Relaxed structures from a DFT study of F on O's site in amorphous Ga-Zn oxide (Ga:Zn = 2:1)

They can include metastable forms and reference structures, such as a clean host or a free molecule. Learned potentials proposed many of the starting structures, and made any amorphous part.

A periodic cell (FGa48O95Zn24, charge +1), relaxed in r2SCAN:
168
Lattice="12.8389 0 0 0 12.8389 0 0 0 12.8389" pbc="T T T"
O 1.466 4.047 0.053
Zn 9.28 7.872 0.127
Zn 4.404 8.191 0.242
O 11.217 10.783 0.223
Ga 12.473 4.02 0.303
O 11.814 2.233 0.368
O 0.693 12.548 0.384
O 5.22 12.29 0.539
O 4.771 6.312 0.581
O 5.83 9.539 0.611
O 6.932 4.619 0.769
Ga 10.056 1.427 0.916
Zn 3.372 11.31 0.907
O 9.2 12.542 0.941
Zn 2.721 2.826 0.962
O 7.7 7.636 1.288
O 3.17 9.24 1.286
Ga 12.773 0.989 1.422
Ga 7.238 2.866 1.352
Ga 11.91 6.683 1.499
O 10.753 8.099 1.468
O 9.023 2.736 1.704
Ga 1.407 8.857 1.699
O 11.702 4.853 1.804
Ga 11.305 9.852 1.798
Ga 7.398 5.967 1.984
Ga 6.933 9.123 2.044
O 1.315 1.964 2.096
O 3.96 3.805 2.145
Ga 4.418 5.609 2.209
O 0.742 7.145 2.207
O 11.2 0.814 2.418
O 0.213 10.15 2.38
O 7.387 10.895 2.371
Zn 5.783 12.013 2.478
Ga 8.952 11.812 2.643
Zn 10.139 4.045 2.682
O 9.01 5.636 2.789
O 3.868 11.502 2.826
O 6.416 2.405 2.958
Zn 3.959 9.494 3.118
O 10.207 10.568 3.069
O 6.007 5.812 3.164
O 3.35 6.556 3.317
Ga 1.615 6.077 3.45
O 5.72 8.873 3.478
Ga 4.77 2.988 3.613
O 8.737 0.403 3.839
Ga 1.75 2.432 3.767
O 2.182 9.204 3.786
O 1.418 4.311 3.939
O 3.445 1.697 4.023
Ga 10.463 1.263 4.085
O 8.405 8.403 4.142
Ga 0.946 10.587 4.088
O 5.707 0.059 4.185
Ga 9.216 6.743 4.231
Ga 7.105 1.237 4.338
O 10.195 3.038 4.325
Ga 3.619 12.649 4.316
O 10.909 7.471 4.376
O 1.653 12.27 4.402
Zn 10.3 9.488 4.704
Zn 5.14 6 4.897
Ga 6.83 8.808 4.957
O 4.843 4.053 5.098
O 1.007 6.672 5.114
O 12.349 10.112 5.145
O 0.707 2.276 5.263
Zn 2.446 8.052 5.332
O 11.369 0.38 5.362
Zn 8.86 3.599 5.598
O 8.777 5.604 5.633
Ga 12.126 6.925 5.556
Zn 0.416 0.383 5.676
O 7.278 2.397 5.734
Ga 0.716 4.059 5.678
F 11.915 5.021 5.881
O 6.428 7.28 6.029
O 6.814 10.299 6.017
O 3.799 6.873 6.095
O 3.932 12.093 6.117
O 9.905 10.326 6.367
Zn 10.689 11.972 6.528
Zn 5.668 3.255 6.631
O 1.772 9.304 6.569
Ga 0 9.564 6.817
Ga 5.405 11.16 6.855
Ga 7.919 6.539 6.967
O 1.735 4.419 7.113
O 11.961 7.875 7.127
Ga 3.122 5.661 7.279
Zn 5.058 7.938 7.287
O 8.881 8.047 7.318
Zn 8.31 10.007 7.306
O 1.181 0.101 7.401
O 9.482 3.302 7.449
Ga 3.001 0.038 7.532
O 4.602 9.708 7.631
O 3.752 1.641 7.929
O 4.315 4.41 7.9
Zn 2.706 9.764 8.08
O 5.941 12.362 8.146
Ga 10.467 7.839 8.225
O 12.811 10.521 8.324
O 7.502 5.554 8.422
O 10.975 12.321 8.383
O 6.422 2.975 8.479
Zn 2.831 3.184 8.486
Ga 10.526 4.369 8.481
O 12.313 4.173 8.592
O 2.204 6.571 8.597
Ga 8.215 2.794 8.688
Zn 5.42 1.329 8.841
O 10.16 6.144 8.951
O 4.902 6.943 8.956
O 2.789 11.637 9.004
Zn 5.753 4.87 9.093
Ga 0.759 5.47 9.085
O 7.84 10.537 9.114
Ga 0.868 12.151 9.112
O 8.369 1.121 9.462
O 10.425 9.174 9.524
Ga 11.366 10.816 9.533
Ga 10.093 0.477 9.618
Zn 0.152 2.521 9.649
O 11.113 2.003 9.826
Ga 6.578 11.759 9.787
O 1.721 3.99 9.918
O 2.589 9.124 9.914
O 1.153 0.947 10.047
O 9.119 3.987 9.989
O 12.622 6.747 10.025
Ga 3.294 7.412 10.003
O 7.798 7.821 10.028
Ga 8.478 5.944 10.083
Ga 6.073 7.44 10.34
Ga 8.697 9.414 10.276
Ga 3.465 10.633 10.536
O 5.72 0.645 10.615
O 0.008 11.295 10.622
O 5.305 10.713 10.731
O 10.141 11.804 10.704
O 6.586 5.639 10.862
Ga 10.276 2.988 11.135
Ga 11.311 6.106 11.163
O 4.669 8.065 11.225
Zn 7.645 1.056 11.429
O 2.385 6.507 11.357
O 4.265 4.127 11.518
O 11.514 4.261 11.524
Ga 2.521 4.677 11.502
O 9.566 6.472 11.59
Zn 0.811 7.654 11.596
O 7.567 11.852 11.598
Zn 1.891 0.442 11.745
O 9.381 1.716 12.024
O 2.698 11.441 11.968
O 8.857 9.587 12.098
Ga 5.005 1.026 12.312
Ga 5.598 5.037 12.335
Ga 0.151 10.944 12.414
Ga 6.142 10.975 12.407
Ga 9.495 11.346 12.356
O 3.295 1.489 12.579
O 12.416 6.454 12.606
O 6.504 1.993 12.781
O 0.727 9.189 12.766

A periodic cell (FGa48O95Zn24, charge +1), relaxed in HSE06:
168
Lattice="12.8389 0 0 0 12.8389 0 0 0 12.8389" pbc="T T T"
O 1.458 4.042 0.048
Zn 9.279 7.876 0.134
Zn 4.415 8.19 0.243
O 11.223 10.769 0.225
Ga 12.469 4.014 0.309
O 11.812 2.234 0.376
O 0.675 12.546 0.371
O 5.219 12.287 0.538
O 4.771 6.309 0.589
O 5.838 9.542 0.607
O 6.924 4.622 0.772
Ga 10.056 1.429 0.915
Zn 3.381 11.306 0.906
O 9.217 12.537 0.935
Zn 2.72 2.819 0.952
Ga 7.237 2.871 1.347
O 7.705 7.642 1.306
O 3.17 9.24 1.289
Ga 12.772 0.987 1.415
Ga 11.922 6.684 1.498
O 10.768 8.095 1.467
O 9.021 2.739 1.692
Ga 1.409 8.856 1.69
O 11.702 4.859 1.799
Ga 11.315 9.846 1.799
Ga 7.391 5.971 1.987
Ga 6.931 9.131 2.043
O 1.316 1.951 2.093
O 3.961 3.797 2.146
Ga 4.417 5.597 2.208
O 0.752 7.145 2.203
O 11.203 0.817 2.411
O 0.221 10.136 2.384
O 7.395 10.9 2.36
Zn 5.787 12.013 2.486
Ga 8.96 11.811 2.634
Zn 10.13 4.05 2.676
O 8.993 5.636 2.803
O 3.875 11.508 2.834
O 6.421 2.408 2.952
Zn 3.959 9.505 3.119
O 10.207 10.562 3.056
O 6 5.819 3.158
O 3.347 6.53 3.318
Ga 1.613 6.075 3.448
O 5.728 8.89 3.478
Ga 4.773 2.977 3.607
O 8.745 0.403 3.824
Ga 1.753 2.436 3.755
O 2.193 9.203 3.803
O 1.41 4.309 3.928
O 3.442 1.696 4.016
Ga 10.47 1.26 4.078
Ga 0.95 10.573 4.09
O 5.713 0.079 4.181
Ga 9.213 6.744 4.237
O 8.407 8.401 4.16
Ga 7.118 1.241 4.327
O 10.199 3.032 4.314
Ga 3.615 12.651 4.318
O 10.904 7.463 4.387
O 1.658 12.252 4.409
Zn 10.298 9.496 4.705
Zn 5.127 5.991 4.893
Ga 6.83 8.812 4.958
O 4.861 4.039 5.087
O 0.995 6.667 5.104
O 12.36 10.095 5.144
O 0.714 2.277 5.246
Zn 2.429 8.042 5.346
O 11.371 0.379 5.354
Zn 8.885 3.602 5.603
O 8.776 5.612 5.641
Ga 12.122 6.924 5.559
Zn 0.422 0.388 5.672
O 7.3 2.395 5.719
Ga 0.723 4.053 5.668
F 11.93 5.017 5.883
O 6.427 7.286 6.026
O 6.807 10.301 6.015
O 3.792 6.861 6.1
O 3.94 12.113 6.121
O 9.89 10.357 6.351
Zn 10.67 12.002 6.545
Zn 5.695 3.248 6.615
O 1.753 9.267 6.601
Ga 12.83 9.561 6.821
Ga 5.406 11.165 6.853
Ga 7.918 6.553 6.964
O 1.751 4.402 7.093
O 11.943 7.879 7.122
Ga 3.118 5.654 7.284
Zn 5.051 7.93 7.282
O 8.874 8.058 7.328
Zn 8.307 10.02 7.302
O 1.189 0.107 7.4
Ga 3.003 0.042 7.538
O 9.491 3.314 7.461
O 4.597 9.707 7.598
O 4.321 4.413 7.897
O 3.755 1.628 7.966
Zn 2.717 9.77 8.076
Ga 10.459 7.845 8.226
O 5.946 12.352 8.153
O 12.78 10.556 8.299
O 7.501 5.577 8.423
O 10.945 12.337 8.397
O 6.438 2.974 8.465
Zn 2.839 3.191 8.473
Ga 10.531 4.381 8.488
O 12.314 4.186 8.601
O 2.199 6.552 8.603
Ga 8.227 2.802 8.692
Zn 5.44 1.326 8.845
O 10.152 6.152 8.941
O 4.895 6.948 8.956
O 2.781 11.632 9
Zn 5.764 4.869 9.078
Ga 0.758 5.47 9.111
O 7.835 10.532 9.121
Ga 0.865 12.148 9.104
O 8.375 1.141 9.473
O 10.416 9.187 9.514
Ga 11.354 10.83 9.528
Ga 10.091 0.493 9.64
Zn 0.146 2.517 9.654
O 11.105 2.018 9.836
Ga 6.571 11.746 9.793
O 1.72 3.986 9.92
O 2.603 9.12 9.909
O 1.131 0.932 10.047
O 9.12 4 9.988
O 12.61 6.741 10.034
Ga 3.294 7.409 10.003
O 7.788 7.822 10.045
Ga 8.48 5.956 10.078
Ga 6.066 7.426 10.337
Ga 8.694 9.41 10.275
Ga 3.455 10.634 10.534
O 5.724 0.637 10.622
O 0.009 11.27 10.609
O 5.292 10.714 10.735
O 10.151 11.82 10.718
O 6.578 5.633 10.86
Ga 10.264 3 11.138
Ga 11.309 6.105 11.179
O 4.669 8.049 11.226
O 2.376 6.499 11.343
Zn 7.647 1.044 11.439
O 4.254 4.128 11.547
O 11.498 4.267 11.545
Ga 2.515 4.674 11.503
O 9.567 6.481 11.583
Zn 0.807 7.652 11.596
O 7.563 11.84 11.596
Zn 1.892 0.434 11.741
O 9.384 1.723 12.026
O 2.698 11.436 11.967
O 8.872 9.587 12.09
Ga 5.008 1.021 12.312
Ga 5.593 5.043 12.337
Ga 0.145 10.942 12.403
Ga 6.136 10.979 12.404
Ga 9.508 11.338 12.357
O 3.3 1.481 12.572
O 12.416 6.46 12.608
O 6.505 1.982 12.791
O 0.734 9.193 12.764

A periodic cell (FGa48O95Zn24, charge -1), relaxed in r2SCAN:
168
Lattice="12.8389 0 0 0 12.8389 0 0 0 12.8389" pbc="T T T"
O 1.434 4.066 0.056
Zn 9.223 7.847 0.096
Ga 12.429 4.038 0.224
O 11.212 10.758 0.192
O 11.86 2.227 0.338
Zn 4.432 8.225 0.252
O 0.694 12.53 0.377
O 5.244 12.28 0.513
O 4.695 6.339 0.618
O 5.832 9.565 0.672
Ga 10.106 1.432 0.827
O 6.869 4.618 0.783
Zn 2.785 2.85 0.852
Zn 3.393 11.289 0.888
O 9.244 12.546 0.938
O 7.606 7.599 1.199
Ga 7.265 2.863 1.278
O 3.131 9.219 1.288
Ga 12.811 1.009 1.403
Ga 11.857 6.661 1.402
O 9.057 2.768 1.546
O 10.702 8.075 1.451
Ga 1.378 8.798 1.717
O 11.66 4.841 1.752
Ga 11.29 9.818 1.761
O 1.406 1.925 2.026
Ga 7.321 5.972 1.986
O 3.949 3.815 2.146
Ga 6.972 9.072 2.117
Ga 4.279 5.649 2.241
O 0.655 7.102 2.189
O 7.44 10.867 2.334
O 11.232 0.846 2.394
O 0.188 10.112 2.377
Zn 5.819 11.942 2.443
Zn 10.083 4.07 2.607
Ga 8.997 11.784 2.633
O 8.963 5.664 2.746
O 3.903 11.459 2.802
O 6.501 2.402 2.915
Zn 3.881 9.463 3.136
O 10.238 10.53 3.068
O 5.903 5.866 3.153
O 3.142 6.492 3.353
Ga 1.389 5.999 3.511
O 5.643 8.909 3.485
Ga 4.873 3.016 3.555
Ga 1.937 2.386 3.664
O 8.782 0.373 3.82
O 3.632 1.638 3.834
O 2.106 9.115 3.785
O 1.355 4.197 3.923
O 8.204 8.375 3.913
Ga 10.473 1.295 4.047
Ga 0.953 10.565 4.066
O 9.997 3.029 4.21
Ga 9.156 6.798 4.18
O 5.789 12.82 4.156
Ga 7.148 1.198 4.298
O 1.727 12.213 4.343
Ga 3.688 12.631 4.274
O 10.808 7.5 4.565
Zn 10.47 9.481 4.74
Zn 5.149 6.005 4.929
Ga 6.768 8.828 4.945
O 4.88 4.046 5.074
O 0.71 6.54 5.169
O 12.358 10.315 5.201
O 11.438 0.502 5.347
O 1.294 2.056 5.322
Zn 2.217 7.883 5.335
O 8.563 5.642 5.528
Zn 0.49 0.326 5.612
Zn 8.798 3.628 5.584
O 7.274 2.354 5.696
Ga 0.88 3.798 5.711
Ga 11.791 6.618 5.915
F 11.946 3.654 5.974
O 6.8 10.299 6.015
O 3.754 6.869 6.071
O 6.388 7.33 6.051
O 3.963 12.155 6.103
O 9.766 10.479 6.188
Zn 10.717 12.027 6.444
O 1.77 9.276 6.539
Zn 5.712 3.258 6.605
Ga 0.01 9.599 6.824
Ga 5.412 11.19 6.837
Ga 7.907 6.589 6.96
O 1.846 4.363 7.109
O 11.889 8.061 7.173
Ga 3.168 5.649 7.294
Zn 4.983 7.989 7.261
O 8.903 8.074 7.338
Zn 8.329 10.037 7.295
O 1.207 0.093 7.387
O 9.542 3.602 7.411
Ga 3.024 0.093 7.526
Ga 10.971 4.814 7.521
O 4.579 9.765 7.625
O 4.377 4.424 7.921
O 3.823 1.654 7.971
Zn 2.68 9.809 8.048
O 5.99 12.372 8.123
Ga 10.47 7.844 8.32
O 0.011 10.577 8.333
O 10.909 12.288 8.33
O 6.53 3.03 8.397
O 7.513 5.633 8.436
Zn 2.878 3.187 8.517
O 12.364 4.259 8.618
O 2.234 6.587 8.578
Ga 8.36 2.997 8.68
Zn 5.582 1.372 8.76
O 4.889 7.008 8.934
O 2.815 11.673 9.005
Zn 5.82 4.865 9.087
Ga 0.804 5.502 9.097
O 10.233 6.153 9.076
O 7.825 10.527 9.109
Ga 0.891 12.182 9.109
O 8.393 1.229 9.359
Ga 11.374 10.85 9.524
Ga 10.074 0.496 9.566
Zn 0.094 2.577 9.589
O 10.416 9.222 9.571
O 11.088 2.011 9.736
Ga 6.577 11.767 9.784
O 1.774 4.023 9.926
O 2.594 9.154 9.881
O 1.126 0.994 10.03
O 12.678 6.813 10
Ga 3.297 7.45 9.995
Ga 8.525 5.902 10.086
O 7.801 7.811 10.086
O 8.79 3.981 10.231
Ga 6.064 7.441 10.333
Ga 8.678 9.42 10.29
Ga 3.483 10.643 10.52
O 5.755 0.658 10.559
O 0.015 11.326 10.629
O 5.32 10.724 10.741
O 10.143 11.833 10.681
O 6.457 5.642 10.866
Ga 10.206 3.038 10.983
Ga 11.273 6.071 10.986
O 4.67 8.102 11.227
Zn 7.683 1.125 11.333
O 11.496 4.241 11.439
O 2.396 6.538 11.352
Ga 2.493 4.713 11.524
O 9.566 6.452 11.62
Zn 0.773 7.641 11.59
O 7.58 11.878 11.582
Zn 1.871 0.433 11.721
O 4.178 4.048 11.743
O 9.464 1.656 11.921
O 2.695 11.422 11.957
O 8.82 9.612 12.115
Ga 5.034 0.999 12.265
Ga 9.494 11.37 12.33
Ga 5.531 5.063 12.374
Ga 0.154 10.928 12.411
Ga 6.193 10.954 12.417
O 3.315 1.427 12.546
O 12.364 6.401 12.52
O 6.526 1.981 12.725
O 0.7 9.161 12.774

A periodic cell (FGa48O95Zn24, charge -1), relaxed in HSE06:
168
Lattice="12.8389 0 0 0 12.8389 0 0 0 12.8389" pbc="T T T"
O 1.422 4.059 0.044
Zn 9.226 7.849 0.103
Ga 12.423 4.036 0.228
O 11.217 10.744 0.194
O 11.852 2.23 0.345
Zn 4.444 8.222 0.253
O 0.675 12.531 0.363
O 5.243 12.272 0.513
O 4.692 6.334 0.623
O 5.845 9.561 0.67
Ga 10.102 1.435 0.83
Zn 2.788 2.85 0.836
O 6.86 4.618 0.788
Zn 3.402 11.283 0.887
O 9.259 12.539 0.932
O 7.613 7.601 1.214
Ga 7.26 2.865 1.278
O 3.132 9.22 1.289
Ga 12.81 1.01 1.394
Ga 11.873 6.66 1.403
O 10.72 8.071 1.448
O 9.049 2.765 1.545
O 11.658 4.846 1.747
Ga 1.382 8.797 1.713
Ga 11.3 9.811 1.762
O 1.408 1.917 2.017
Ga 7.317 5.973 1.989
O 3.948 3.808 2.149
Ga 6.975 9.074 2.125
Ga 4.28 5.637 2.24
O 0.668 7.1 2.186
O 7.446 10.868 2.329
O 11.236 0.849 2.386
O 0.195 10.101 2.381
Zn 5.822 11.935 2.455
Zn 10.075 4.074 2.604
Ga 9.002 11.782 2.625
O 8.95 5.664 2.76
O 3.907 11.466 2.81
O 6.498 2.402 2.912
O 5.898 5.875 3.147
Zn 3.88 9.473 3.134
O 10.238 10.525 3.054
O 3.146 6.474 3.353
Ga 1.395 5.999 3.513
O 5.646 8.925 3.486
Ga 1.933 2.392 3.649
Ga 4.871 3.006 3.553
O 8.788 0.372 3.806
O 3.622 1.64 3.842
O 2.115 9.111 3.795
O 1.359 4.199 3.915
O 8.19 8.37 3.913
Ga 10.48 1.29 4.04
Ga 0.96 10.554 4.067
O 5.793 0 4.153
O 10.012 3.021 4.202
Ga 9.151 6.804 4.184
Ga 7.16 1.202 4.289
Ga 3.684 12.634 4.278
O 1.734 12.196 4.351
O 10.796 7.509 4.574
Zn 10.483 9.504 4.745
Zn 5.133 6.002 4.921
Ga 6.764 8.831 4.946
O 4.9 4.038 5.065
O 0.7 6.542 5.158
O 12.372 10.302 5.197
O 11.434 0.49 5.339
O 1.265 2.056 5.289
Zn 2.203 7.881 5.35
O 8.57 5.651 5.536
Zn 0.493 0.323 5.609
Zn 8.827 3.627 5.586
O 7.298 2.354 5.682
Ga 0.881 3.794 5.698
Ga 11.787 6.632 5.913
F 11.95 3.689 5.96
O 6.388 7.334 6.047
O 6.797 10.3 6.012
O 3.747 6.86 6.075
O 3.974 12.169 6.107
O 9.763 10.499 6.189
Zn 10.684 12.062 6.472
Zn 5.74 3.253 6.589
O 1.755 9.263 6.56
Ga 0.005 9.606 6.827
Ga 5.417 11.195 6.835
Ga 7.907 6.598 6.957
O 1.87 4.341 7.082
O 11.881 8.075 7.172
Ga 3.167 5.64 7.296
Zn 4.98 7.98 7.258
O 8.895 8.079 7.349
Zn 8.326 10.043 7.291
O 1.219 0.102 7.385
O 9.546 3.615 7.423
Ga 3.03 0.093 7.531
Ga 10.969 4.833 7.538
O 4.578 9.764 7.593
O 4.385 4.428 7.919
O 3.829 1.64 8.001
Zn 2.695 9.815 8.041
O 5.998 12.36 8.131
Ga 10.466 7.854 8.315
O 12.82 10.616 8.31
O 10.882 12.307 8.35
O 6.542 3.025 8.385
O 7.511 5.655 8.439
Zn 2.888 3.192 8.5
O 12.374 4.268 8.609
O 2.232 6.571 8.578
Ga 8.367 3 8.684
Zn 5.594 1.364 8.77
O 4.881 7.014 8.935
O 2.808 11.668 9.001
Zn 5.834 4.853 9.08
Ga 0.804 5.503 9.112
O 10.234 6.165 9.069
O 7.819 10.517 9.117
Ga 0.888 12.182 9.1
O 8.399 1.243 9.373
Ga 11.362 10.863 9.524
Ga 10.072 0.512 9.594
Zn 0.086 2.576 9.588
O 10.407 9.235 9.56
O 11.078 2.029 9.751
Ga 6.572 11.752 9.791
O 1.776 4.02 9.922
O 2.608 9.151 9.872
O 1.105 0.981 10.028
O 12.673 6.806 10.01
Ga 3.298 7.447 9.992
Ga 8.537 5.915 10.074
O 7.79 7.804 10.105
O 8.788 3.995 10.227
Ga 6.057 7.419 10.332
Ga 8.674 9.409 10.289
Ga 3.474 10.644 10.519
O 5.762 0.647 10.568
O 0.016 11.302 10.618
O 5.308 10.725 10.747
O 10.153 11.849 10.699
O 6.432 5.628 10.866
Ga 10.193 3.052 10.991
Ga 11.276 6.074 11
O 4.67 8.089 11.227
Zn 7.683 1.111 11.346
O 2.393 6.529 11.336
O 11.48 4.248 11.455
Ga 2.484 4.708 11.52
O 9.572 6.464 11.61
Zn 0.776 7.637 11.594
O 7.576 11.862 11.583
Zn 1.87 0.425 11.716
O 4.159 4.046 11.779
O 9.46 1.67 11.928
O 2.694 11.417 11.956
O 8.836 9.609 12.106
Ga 5.036 0.988 12.268
Ga 9.504 11.359 12.333
Ga 5.52 5.061 12.379
Ga 0.148 10.924 12.402
Ga 6.187 10.952 12.417
O 3.32 1.419 12.535
O 12.368 6.402 12.524
O 6.522 1.968 12.738
O 0.706 9.164 12.775
